Relaxed structures from a DFT study of an O vacancy in amorphous In-Zn oxide (In:Zn = 5:1)

They can include metastable forms and reference structures, such as a clean host or a free molecule. Learned potentials proposed many of the starting structures, and made any amorphous part.

A periodic cell (In60O101Zn12, charge +2), relaxed in r2SCAN:
173
Lattice="13.2377 0 0 0 13.2377 0 0 0 13.2377" pbc="T T T"
O 11.235 7.393 0.095
O 0.529 9.666 0.114
In 3.177 12.785 0.125
In 2.869 5.396 0.242
O 4.945 6.111 0.164
O 1.04 13.052 0.331
In 5.696 8.145 0.433
O 6.885 1.525 0.541
O 5.082 11.939 0.487
In 12.906 6.299 0.842
In 7.127 12.773 0.788
In 9 7.155 0.893
O 3.715 9.019 0.86
In 11.751 9.311 0.993
O 3.432 1.388 1.107
In 1.375 1.968 1.103
O 9.072 11.757 1.058
O 7.845 4.272 1.273
Zn 0.888 11.247 1.289
In 10.951 12.676 1.273
O 5.191 3.472 1.573
O 1.76 6.6 1.617
O 2.275 3.823 1.7
In 11.368 3.796 1.868
In 5.979 5.347 1.927
O 7.097 7.091 1.895
O 6.335 9.546 1.895
O 9.668 9.025 2.008
O 12.836 2.243 2.088
O 12.248 11.147 2.065
O 2.657 11.686 2.104
In 7.121 2.656 2.419
O 10.007 6.064 2.413
In 4.74 10.9 2.352
O 12.378 7.993 2.499
O 12.727 5.173 2.602
In 2.978 8.04 2.579
O 6.788 11.941 2.676
In 8.287 10.462 2.808
In 3.784 2.618 2.868
O 9.816 3.207 3.058
O 4.53 6.594 3.1
O 11.175 0.208 3.18
O 8.04 0.983 3.212
In 1.407 4.804 3.326
In 10.473 7.851 3.502
In 6.112 8.185 3.562
O 6.904 4.437 3.782
In 8.882 5.022 3.804
O 1.686 9.17 3.805
O 4.302 9.332 3.819
O 2.235 1.414 3.862
O 5.502 1.909 3.854
In 13.127 1.466 3.959
In 11.774 11.632 4.137
In 2.54 12.551 4.062
In 6.42 0.089 4.231
In 9.775 1.417 4.166
O 4.652 12.11 4.21
O 3.325 4.136 4.334
In 0.206 7.889 4.285
O 9.796 10.921 4.252
O 0.326 12.776 4.551
O 1.409 6.319 4.717
O 7.256 9.703 4.701
O 0.549 3.391 4.814
O 9.073 7.051 4.84
In 4.517 5.807 5.136
O 11.541 1.971 5.286
O 11.642 8.121 5.267
O 6.101 7.189 5.356
Zn 5.727 10.825 5.416
Zn 5.686 2.908 5.548
In 2.908 9.442 5.54
O 10.133 4.516 5.65
In 2.351 2.748 5.773
O 2.309 11.44 5.787
O 9.541 0.226 5.924
In 12.164 3.871 6.036
O 7.003 12.36 6.047
O 7.485 2.312 6.08
In 8.97 11.338 6.147
O 12.076 11.158 6.158
In 7.739 8.034 6.255
In 10.517 6.517 6.366
O 3.448 7.317 6.359
O 4.151 2.015 6.563
O 5.42 4.571 6.554
O 0.951 8.514 6.741
O 4.658 9.979 6.744
In 1.594 6.23 6.808
In 0.632 12.29 6.755
O 12.588 5.71 6.934
O 9.12 9.436 7.018
O 1.423 1.137 7.144
In 8.382 3.915 7.053
In 12.23 9.363 7.093
In 10.919 1.216 7.152
O 2.359 4.332 7.197
O 8.652 6.003 7.327
In 7.852 0.713 7.381
Zn 4.897 8.088 7.449
Zn 3.304 0.806 7.814
O 12.025 2.941 7.918
O 11.155 7.73 7.943
In 4.245 3.881 8.136
O 6.677 7.932 8.129
O 12.299 0.06 8.16
O 9.391 2.307 8.163
O 9.068 12.255 8.207
O 1.016 10.881 8.308
Zn 4.512 10.838 8.477
In 1.793 8.898 8.706
O 7.147 4.075 8.798
In 0.305 1.893 8.882
O 1.229 6.775 8.916
O 3.476 12.464 8.898
In 7.343 6.123 8.975
In 12.39 6.377 9.005
In 9.69 8.947 8.966
O 3.842 8.897 9.065
O 11.445 10.121 9.107
O 6.897 0.827 9.332
O 3.938 2.137 9.3
In 11.136 12.139 9.454
Zn 10.601 3.176 9.557
O 4.019 5.317 9.686
O 5.769 11.585 9.815
Zn 4.941 0.382 9.901
Zn 7.339 2.611 10.049
O 1.154 3.669 10.021
O 9.002 7.248 10.004
In 7.829 12.132 9.975
In 1.748 11.794 10.082
O 11.436 4.921 10.216
O 1.374 0.678 10.279
O 8.495 10.038 10.352
In 2.101 5.606 10.47
Zn 4.474 7.665 10.465
O 11.94 1.995 10.598
O 12.015 7.707 10.622
O 1.292 9.55 10.623
O 6.182 6.629 10.673
O 12.85 11.897 10.831
O 9.719 12.661 10.895
In 2.648 2.316 10.979
In 7.437 8.284 11.034
O 9.128 2.772 11.088
In 12.502 9.729 11.12
Zn 5.173 5.027 11.364
In 10.575 6.464 11.497
Zn 10.145 1.204 11.562
O 6.379 3.473 11.631
In 12.851 3.816 11.631
O 2.961 7.216 11.648
O 4.164 0.834 11.745
O 5.509 9.015 11.739
In 5.263 11.078 11.78
O 3.072 11.213 11.827
In 13.081 0.486 11.899
O 7.288 11.832 12.116
O 3.612 3.86 12.152
O 0.922 5.446 12.344
O 0.923 2.322 12.389
O 8.822 5.922 12.415
In 2.361 9.12 12.431
In 9.034 10.626 12.431
O 11.056 10.31 12.535
In 8.225 3.943 12.569
O 8.126 8.722 12.924
O 11.304 0.752 13.04
In 5.073 2.352 12.998
O 11.614 4.533 13.181

A periodic cell (In60O101Zn12, charge +2), relaxed in HSE06:
173
Lattice="13.2377 0 0 0 13.2377 0 0 0 13.2377" pbc="T T T"
O 11.276 7.375 0.085
In 3.198 12.782 0.112
O 4.878 6.074 0.158
O 0.546 9.665 0.152
In 2.844 5.309 0.293
O 1.072 13.036 0.3
In 5.571 8.107 0.439
O 5.08 11.916 0.476
O 6.834 1.487 0.587
O 3.645 8.982 0.846
In 7.122 12.748 0.77
In 12.884 6.251 0.87
In 8.993 7.185 0.892
In 11.778 9.295 0.98
O 9.082 11.771 1.039
O 3.437 1.362 1.139
In 1.399 1.926 1.095
O 7.822 4.238 1.239
Zn 0.897 11.251 1.296
In 10.958 12.659 1.281
O 5.171 3.471 1.595
O 2.255 3.775 1.735
O 1.746 6.536 1.662
O 7.043 7.1 1.791
O 6.285 9.535 1.85
In 11.445 3.681 1.859
In 5.991 5.332 1.913
O 9.672 9.045 2.038
O 12.886 2.156 2.113
O 12.243 11.136 2.073
O 2.669 11.692 2.115
In 7.105 2.654 2.421
O 9.956 6.117 2.416
In 4.74 10.902 2.351
O 12.357 7.967 2.494
O 12.715 5.118 2.615
In 2.959 8.014 2.57
O 6.812 11.938 2.663
In 8.303 10.475 2.811
In 3.784 2.603 2.895
O 9.869 3.197 3.04
O 4.522 6.588 3.076
O 11.162 0.19 3.178
O 8.037 1.024 3.255
In 1.4 4.791 3.344
In 10.458 7.857 3.51
In 6.09 8.189 3.511
O 6.953 4.442 3.742
In 8.929 4.995 3.795
O 1.685 9.104 3.818
O 4.285 9.327 3.79
O 2.257 1.403 3.909
O 5.5 1.912 3.882
In 13.164 1.461 4.006
In 11.774 11.636 4.138
In 2.558 12.552 4.061
In 6.426 0.09 4.211
In 9.798 1.413 4.158
O 4.669 12.111 4.187
O 3.316 4.144 4.336
In 0.187 7.852 4.255
O 9.787 10.96 4.272
O 7.242 9.685 4.646
O 0.326 12.772 4.556
O 0.552 3.379 4.836
O 1.334 6.278 4.753
O 9.093 7.047 4.864
In 4.523 5.815 5.123
O 11.551 1.977 5.282
O 6.129 7.159 5.267
O 11.65 8.111 5.254
Zn 5.74 10.828 5.4
In 2.916 9.438 5.517
Zn 5.67 2.896 5.599
O 10.15 4.513 5.636
In 2.353 2.772 5.788
O 2.301 11.42 5.752
O 9.541 0.261 5.937
In 12.17 3.88 6.042
O 7.011 12.374 6.024
O 12.115 11.133 6.139
O 7.464 2.337 6.152
In 7.724 8.04 6.2
In 8.962 11.371 6.152
O 3.438 7.324 6.322
In 10.513 6.507 6.372
O 4.121 2.035 6.587
O 5.364 4.582 6.566
O 4.654 9.995 6.724
In 0.644 12.276 6.748
In 1.583 6.253 6.822
O 0.945 8.517 6.791
O 12.558 5.712 6.957
O 9.062 9.462 7.003
In 10.926 1.245 7.147
In 8.406 3.912 7.091
In 12.221 9.342 7.059
O 1.405 1.13 7.156
O 2.33 4.353 7.204
In 7.857 0.722 7.391
O 8.691 5.971 7.351
Zn 4.871 8.109 7.437
Zn 3.274 0.831 7.841
O 12.046 2.944 7.914
O 11.135 7.752 7.928
O 6.663 7.887 8.041
O 12.273 0.067 8.145
In 4.195 3.903 8.147
O 9.418 2.32 8.178
O 9.038 12.268 8.2
O 1.069 10.918 8.314
Zn 4.506 10.855 8.469
In 1.782 8.915 8.726
O 7.187 4.106 8.828
In 0.299 1.889 8.889
O 1.213 6.781 8.929
In 9.66 8.976 8.932
O 3.494 12.487 8.912
In 7.353 6.149 8.962
In 12.375 6.404 9
O 3.832 8.915 9.046
O 11.419 10.145 9.079
O 6.903 0.829 9.337
O 3.926 2.16 9.311
In 11.132 12.157 9.438
Zn 10.618 3.193 9.583
O 4.001 5.301 9.719
O 5.771 11.576 9.83
Zn 4.941 0.393 9.915
O 1.162 3.676 10.039
O 8.999 7.279 9.986
In 7.819 12.127 9.969
Zn 7.341 2.623 10.059
In 1.758 11.818 10.083
O 11.453 4.957 10.241
O 1.373 0.69 10.281
O 8.486 10.042 10.338
In 2.097 5.64 10.487
Zn 4.495 7.703 10.459
O 11.949 2.007 10.608
O 11.999 7.746 10.594
O 1.254 9.585 10.619
O 6.196 6.658 10.658
O 12.841 11.923 10.807
O 9.718 12.657 10.877
In 2.647 2.326 10.985
O 9.134 2.77 11.115
In 7.479 8.273 11.091
In 12.471 9.763 11.071
Zn 5.163 5.034 11.377
In 10.573 6.522 11.479
Zn 10.156 1.196 11.573
In 12.879 3.821 11.631
O 2.947 7.291 11.579
O 6.38 3.482 11.653
O 4.16 0.848 11.761
O 5.556 9.008 11.776
In 5.277 11.059 11.781
O 3.086 11.206 11.814
In 13.088 0.486 11.899
O 7.298 11.827 12.11
O 3.609 3.821 12.186
O 0.923 2.312 12.4
O 0.96 5.444 12.359
O 8.854 5.939 12.415
In 2.322 9.132 12.41
In 9.078 10.665 12.398
In 8.231 3.978 12.546
O 11.089 10.312 12.537
O 8.287 8.754 12.891
O 11.32 0.719 13.043
In 5.074 2.353 13.017
O 11.683 4.476 13.219

A periodic cell (In60O101Zn12, charge +2), relaxed in r2SCAN:
173
Lattice="13.2377 0 0 0 13.2377 0 0 0 13.2377" pbc="T T T"
O 11.71 0.92 0.022
O 0.464 9.439 0.001
O 0.987 12.701 0.048
O 11.942 4.167 0.105
O 5.013 6.374 0.057
In 3.018 12.889 0.081
O 11.223 7.179 0.166
In 5.815 8.273 0.376
In 7.847 0.082 0.474
O 4.899 11.964 0.597
In 12.911 5.974 0.669
O 3.582 8.913 0.889
In 11.684 9.169 0.908
O 9.236 11.704 0.875
O 6.43 1.523 1.037
In 12.868 2.499 0.964
In 8.956 7.122 0.968
O 7.239 4.208 1.133
Zn 0.793 11.077 1.121
In 11.082 12.588 1.111
O 4.12 3.958 1.233
O 3.751 1.127 1.361
O 1.752 6.218 1.575
In 5.633 5.386 1.786
O 6.22 9.736 1.876
O 9.343 9.04 1.982
O 12.234 11.058 1.958
O 7.032 7.09 2.095
In 4.248 10.621 2.118
O 2.389 11.624 2.08
O 1.219 2.936 2.289
In 5.425 0.173 2.415
O 7.384 12.656 2.514
In 2.766 7.841 2.595
In 3.352 2.606 2.737
In 7.133 2.847 2.683
O 9.575 6.007 2.652
O 11.916 8.35 2.722
In 8.137 10.72 2.678
O 11.76 2.522 2.775
O 12.617 5.549 2.764
In 10.81 4.407 3.065
O 4.417 6.646 3.092
O 10.799 13.11 3.064
O 9.054 3.041 3.371
In 1.285 4.75 3.373
O 5.369 2.002 3.53
In 5.899 8.364 3.527
O 6.39 4.622 3.719
O 1.442 8.929 3.757
O 4.048 9.279 3.76
O 4.6 12.061 3.811
In 7.911 5.991 3.895
In 10.202 8.611 3.852
In 0.081 1.682 4
In 11.811 11.575 4.035
In 2.416 12.512 3.986
In 9.998 1.405 4.089
In 13.17 7.526 4.061
O 2.344 1.349 4.209
O 3.237 4.119 4.248
O 9.792 10.677 4.273
O 0.233 12.883 4.395
O 7.082 9.862 4.589
O 1.413 6.298 4.714
O 0.572 3.464 5.035
In 4.611 5.68 5.025
O 6.362 7.061 5.097
O 9.013 7.385 5.064
O 10.672 4.776 5.155
Zn 5.644 11.211 5.332
O 11.592 1.87 5.433
Zn 5.456 2.563 5.366
O 11.659 8.094 5.376
In 2.738 9.368 5.476
O 9.413 0.203 5.74
O 2.192 11.388 5.673
O 7.276 2.156 5.838
In 2.397 2.784 5.877
O 12.119 11.12 6.056
In 12.166 3.819 6.23
O 3.56 7.248 6.234
In 7.545 8.464 6.209
In 8.981 11.409 6.183
In 10.509 6.479 6.333
O 5.59 4.397 6.378
O 6.969 12.071 6.491
O 4.636 10.033 6.618
O 4.17 1.993 6.672
In 0.58 12.319 6.709
In 1.645 6.237 6.801
O 1.057 8.505 6.781
In 7.788 3.792 6.945
In 12.297 9.327 7.043
O 12.706 5.66 7.082
O 9.082 9.551 7.107
In 7.638 0.664 7.24
O 1.397 1.149 7.171
In 10.668 1.12 7.194
O 2.582 4.413 7.189
O 8.774 5.566 7.323
Zn 4.807 8.136 7.429
Zn 3.233 0.827 7.91
O 9.077 2.311 7.948
O 11.124 7.686 7.928
O 11.792 2.884 8.044
O 6.648 7.879 8.001
O 12.245 0.061 8.084
In 4.459 3.863 8.116
O 9.282 12.462 8.224
O 1.086 10.93 8.259
Zn 4.668 10.904 8.387
In 1.86 8.931 8.689
In 0.18 1.804 8.846
O 6.722 4.094 8.826
In 7.425 6.116 8.87
O 1.272 6.805 8.939
O 3.56 12.471 8.919
In 12.422 6.427 9.047
O 3.905 8.9 9.043
In 9.795 8.945 8.999
O 11.515 10.136 9.023
O 6.856 0.848 9.303
O 3.95 2.166 9.33
Zn 10.461 3.272 9.452
O 4.102 5.469 9.493
In 11.147 12.155 9.47
O 5.859 11.585 9.833
Zn 4.953 0.443 9.914
O 1.13 3.589 9.882
Zn 7.364 2.615 9.992
O 8.937 7.26 9.983
In 7.903 12.25 9.958
In 1.809 11.776 10.055
O 1.396 0.662 10.201
O 11.441 4.974 10.252
In 2.184 5.491 10.327
O 8.511 10.08 10.313
Zn 4.463 7.565 10.39
O 11.902 1.924 10.624
O 6.227 6.632 10.563
O 11.837 7.774 10.598
O 1.313 9.558 10.576
O 9.12 3.008 10.793
O 12.846 11.863 10.773
In 7.309 8.391 10.869
In 2.589 2.312 10.967
Zn 5.322 4.875 11.018
O 9.785 12.736 10.974
In 12.534 9.722 11.102
In 12.868 3.792 11.439
In 10.442 6.467 11.467
O 2.953 7.187 11.599
Zn 10.155 1.361 11.663
O 6.356 3.335 11.669
O 5.46 9.127 11.703
In 13.171 0.454 11.802
O 4.082 0.934 11.818
O 3.546 4.061 11.794
O 3.115 11.199 11.78
In 5.29 11.229 11.836
O 7.309 11.978 12.133
O 0.92 5.437 12.165
In 2.398 9.122 12.341
In 8.969 10.544 12.392
O 0.899 2.311 12.465
O 10.989 10.143 12.459
O 8.935 5.696 12.618
In 8.286 3.671 12.682
O 7.992 8.604 12.845
In 4.949 2.491 13.084
O 9.007 1.709 13.197
In 3.009 5.559 13.215

A periodic cell (In60O101Zn12, charge +2), relaxed in HSE06:
173
Lattice="13.2377 0 0 0 13.2377 0 0 0 13.2377" pbc="T T T"
O 0.496 9.458 0.03
O 11.756 0.897 0.056
O 11.975 4.158 0.085
O 4.984 6.399 0.096
In 3.063 12.908 0.063
O 11.269 7.18 0.173
In 5.804 8.276 0.397
In 7.847 0.066 0.47
O 4.893 11.945 0.575
In 12.929 5.95 0.653
O 3.566 8.932 0.882
In 11.771 9.167 0.896
O 9.25 11.703 0.872
O 6.441 1.504 1.043
In 12.884 2.507 0.96
In 8.967 7.128 0.991
O 7.197 4.184 1.096
Zn 0.799 11.128 1.117
In 11.06 12.611 1.15
O 4.132 3.945 1.221
O 3.772 1.115 1.381
O 1.76 6.21 1.565
In 5.624 5.385 1.787
O 6.185 9.726 1.882
O 12.239 11.092 1.959
O 7.016 7.086 2.086
O 9.264 9.018 2.062
In 4.231 10.634 2.116
O 2.389 11.645 2.097
O 1.226 2.946 2.284
In 5.434 0.181 2.432
O 7.367 12.617 2.486
O 9.543 5.942 2.626
In 2.775 7.839 2.561
In 3.355 2.607 2.729
In 7.136 2.862 2.667
O 12.614 5.553 2.74
O 11.884 8.407 2.737
In 8.105 10.699 2.689
O 11.78 2.539 2.763
In 10.811 4.395 3.08
O 4.405 6.644 3.097
O 10.797 13.125 3.096
O 9.051 3.001 3.362
In 1.277 4.743 3.377
O 5.39 2.01 3.529
In 5.871 8.365 3.524
O 6.405 4.63 3.696
O 4.03 9.284 3.746
O 1.444 8.848 3.755
O 4.595 12.07 3.804
In 7.896 6.019 3.871
In 10.193 8.658 3.888
In 0.064 1.686 4
In 13.136 7.493 4.017
In 11.82 11.593 4.045
In 2.414 12.529 3.987
In 9.979 1.396 4.124
O 2.342 1.356 4.197
O 3.228 4.124 4.23
O 9.794 10.706 4.305
O 0.226 12.906 4.395
O 7.066 9.85 4.584
O 1.31 6.247 4.753
O 0.567 3.441 5.034
In 4.607 5.68 5.02
O 6.357 7.062 5.068
O 9.015 7.378 5.054
O 10.711 4.786 5.152
Zn 5.631 11.209 5.339
O 11.572 1.904 5.427
Zn 5.467 2.552 5.376
O 11.654 8.067 5.364
In 2.717 9.355 5.454
O 2.163 11.367 5.633
O 9.43 0.204 5.78
O 7.268 2.147 5.912
In 2.393 2.787 5.856
O 12.175 11.091 6.041
In 12.188 3.836 6.238
O 3.533 7.244 6.209
In 7.543 8.453 6.184
In 8.955 11.413 6.198
In 10.496 6.471 6.329
O 5.57 4.401 6.374
O 6.97 12.095 6.468
O 4.604 10.043 6.617
O 4.143 2.007 6.66
In 0.597 12.299 6.721
In 1.628 6.244 6.809
O 1.05 8.525 6.812
In 7.786 3.781 6.985
In 12.281 9.296 7.011
O 12.689 5.662 7.112
O 9.057 9.547 7.1
O 1.384 1.128 7.178
In 10.689 1.157 7.19
O 2.556 4.414 7.166
In 7.661 0.648 7.28
O 8.768 5.553 7.314
Zn 4.777 8.151 7.412
Zn 3.219 0.846 7.92
O 11.108 7.689 7.915
O 6.626 7.849 7.936
O 9.102 2.309 7.97
O 11.823 2.888 8.043
O 12.22 0.063 8.08
In 4.422 3.869 8.087
O 9.236 12.422 8.241
O 1.149 10.967 8.285
Zn 4.654 10.91 8.399
In 1.85 8.947 8.706
O 6.727 4.116 8.834
In 7.415 6.137 8.845
In 0.184 1.789 8.851
O 1.261 6.808 8.945
O 3.587 12.501 8.938
O 3.888 8.902 9.04
In 9.779 8.948 8.985
O 11.499 10.14 9.003
In 12.412 6.445 9.051
O 6.873 0.84 9.323
O 3.948 2.187 9.327
Zn 10.491 3.279 9.47
O 4.089 5.455 9.468
In 11.131 12.156 9.452
O 5.871 11.57 9.849
Zn 4.962 0.465 9.913
O 1.142 3.586 9.886
Zn 7.379 2.621 9.993
O 8.94 7.253 9.969
In 7.9 12.223 9.978
In 1.831 11.797 10.075
O 1.401 0.671 10.207
O 11.463 4.99 10.267
In 2.191 5.502 10.323
O 8.522 10.047 10.342
Zn 4.478 7.599 10.41
O 6.228 6.639 10.543
O 11.91 1.93 10.633
O 11.82 7.786 10.588
O 1.281 9.559 10.585
O 9.13 3.018 10.805
O 12.825 11.878 10.758
In 7.355 8.343 10.928
In 2.597 2.329 10.969
Zn 5.32 4.848 10.959
O 9.786 12.732 10.956
In 12.507 9.744 11.06
In 12.893 3.79 11.431
In 10.462 6.474 11.481
O 2.955 7.206 11.594
Zn 10.148 1.354 11.653
O 6.364 3.336 11.666
O 5.508 9.109 11.721
O 3.141 11.177 11.749
In 13.175 0.455 11.802
O 4.089 0.978 11.83
O 3.543 4.085 11.782
In 5.308 11.198 11.834
O 7.325 11.951 12.146
O 0.937 5.439 12.157
In 2.386 9.132 12.334
In 8.994 10.534 12.404
O 0.902 2.308 12.461
O 11 10.095 12.465
O 8.97 5.703 12.638
In 8.295 3.675 12.677
O 8.022 8.6 12.88
In 4.986 2.502 13.095
O 8.999 1.694 13.186
In 3.013 5.563 13.203
O 1.058 12.682 13.207

A periodic cell (In60O101Zn12, charge +2), relaxed in r2SCAN:
173
Lattice="13.2377 0 0 0 13.2377 0 0 0 13.2377" pbc="T T T"
O 0.473 9.489 0.034
O 1.067 12.813 0.029
In 3.086 12.925 0.037
O 11.805 1.067 0.05
O 11.995 4.251 0.081
In 2.61 4.829 0.329
O 11.263 7.301 0.319
In 5.856 8.309 0.347
In 7.866 0.11 0.471
O 4.961 12.01 0.605
In 12.921 6.065 0.679
In 13.041 2.614 0.918
O 3.678 8.944 0.866
O 9.307 11.777 0.907
O 6.477 1.564 1.014
In 9.01 7.174 0.991
In 11.651 9.32 1.027
Zn 0.804 11.189 1.05
O 7.396 4.292 1.179
In 11.015 12.909 1.246
O 3.797 1.184 1.3
O 4.325 3.921 1.285
O 1.705 6.324 1.552
In 5.715 5.456 1.698
O 1.568 3.526 1.772
O 12.227 11.316 1.797
O 6.265 9.773 1.88
O 9.426 9.053 2.049
O 7.088 7.138 2.116
In 4.271 10.65 2.11
O 2.408 11.64 2.068
In 5.462 0.199 2.391
In 2.828 7.837 2.515
O 7.457 12.725 2.555
In 3.403 2.625 2.739
O 12.107 2.743 2.748
In 7.138 2.894 2.666
O 9.618 6.03 2.676
In 8.145 10.736 2.663
O 12.568 5.743 2.805
O 4.455 6.628 3.038
In 10.83 4.409 3.077
O 12.025 9.057 3.054
O 9.133 2.95 3.236
O 11.052 0.077 3.259
O 5.399 2.008 3.516
In 1.172 4.727 3.454
In 5.919 8.375 3.522
O 6.415 4.643 3.712
O 4.084 9.29 3.735
O 1.525 8.848 3.755
O 4.622 12.099 3.79
O 2.085 1.39 3.919
In 7.934 6.014 3.885
In 11.887 11.38 3.948
In 13.154 7.577 4.032
In 10.177 8.677 3.984
In 2.428 12.547 3.977
In 13.039 1.467 4.122
In 9.726 1.316 4.232
O 3.189 4.103 4.252
O 9.763 10.769 4.267
O 0.243 12.729 4.489
O 7.108 9.87 4.601
O 1.289 6.247 4.789
O 0.504 3.341 5.003
In 4.639 5.612 4.978
O 6.354 7.042 5.082
O 9.007 7.376 5.11
O 10.636 4.75 5.163
Zn 5.63 11.229 5.324
Zn 5.469 2.445 5.407
O 11.654 7.996 5.421
O 11.41 1.889 5.459
In 2.773 9.35 5.46
O 2.269 11.387 5.664
O 7.351 2.147 5.775
In 2.367 2.718 5.823
O 9.335 0.154 5.853
O 12.109 11.008 6.035
In 12.137 3.796 6.236
O 3.592 7.159 6.215
In 7.511 8.449 6.21
In 8.93 11.377 6.202
O 4.039 1.581 6.288
O 5.54 4.266 6.378
In 10.518 6.446 6.381
O 6.931 12.073 6.539
O 4.678 9.994 6.573
In 0.57 12.233 6.686
In 1.678 6.185 6.825
O 1.116 8.478 6.793
In 7.778 3.792 6.945
O 1.347 1.115 7.117
O 12.7 5.606 7.117
In 12.351 9.266 7.077
O 9.087 9.523 7.081
O 2.631 4.336 7.164
In 7.607 0.677 7.268
In 10.643 1.083 7.279
O 8.804 5.542 7.366
Zn 4.809 8.096 7.396
Zn 3.231 0.725 7.781
O 9.06 2.314 7.958
O 11.157 7.669 7.988
O 6.649 7.84 7.979
O 12.244 0.021 8.094
O 11.781 2.855 8.055
In 4.477 3.989 8.221
O 1.058 10.89 8.252
O 9.308 12.451 8.276
Zn 4.67 10.875 8.363
In 1.883 8.899 8.726
In 0.198 1.795 8.817
O 6.737 4.123 8.8
In 7.471 6.13 8.912
O 1.32 6.774 8.937
O 3.542 12.432 8.883
O 3.943 8.96 8.978
In 9.79 8.976 8.972
In 12.469 6.38 9.065
O 11.542 10.093 9.093
O 3.967 2.138 9.151
O 6.868 0.898 9.314
Zn 10.438 3.292 9.449
In 11.181 12.118 9.512
O 4.149 5.454 9.675
Zn 4.955 0.409 9.839
O 5.865 11.64 9.811
O 1.155 3.621 9.854
Zn 7.307 2.691 10.042
O 9.02 7.293 10.011
In 1.803 11.77 10.041
In 7.912 12.282 9.957
O 1.412 0.664 10.17
O 11.424 4.958 10.254
O 8.531 10.126 10.295
Zn 4.551 7.719 10.396
In 2.251 5.63 10.484
O 6.292 6.737 10.54
O 11.911 1.909 10.618
O 1.337 9.621 10.582
O 12.062 7.659 10.712
In 2.642 2.322 10.836
O 9.116 2.993 10.812
O 12.862 11.869 10.823
In 7.417 8.426 10.936
O 9.811 12.7 11.034
In 12.573 9.691 11.154
In 12.878 3.799 11.388
Zn 5.327 5.18 11.439
In 10.525 6.522 11.508
O 2.992 7.375 11.464
O 4.141 0.93 11.72
Zn 10.188 1.371 11.656
O 6.402 3.464 11.718
O 5.542 9.193 11.684
In 13.197 0.489 11.797
O 3.153 11.226 11.789
In 5.318 11.27 11.822
O 3.558 3.935 11.919
O 7.335 12.023 12.133
O 0.97 5.401 12.206
O 0.966 2.363 12.397
In 2.413 9.147 12.365
O 10.964 9.984 12.422
In 9.059 10.675 12.353
O 9.026 5.745 12.638
In 8.363 3.7 12.707
O 8.061 8.691 12.9
In 4.999 2.467 13.012
O 5.224 6.362 13.135
O 9.094 1.7 13.235
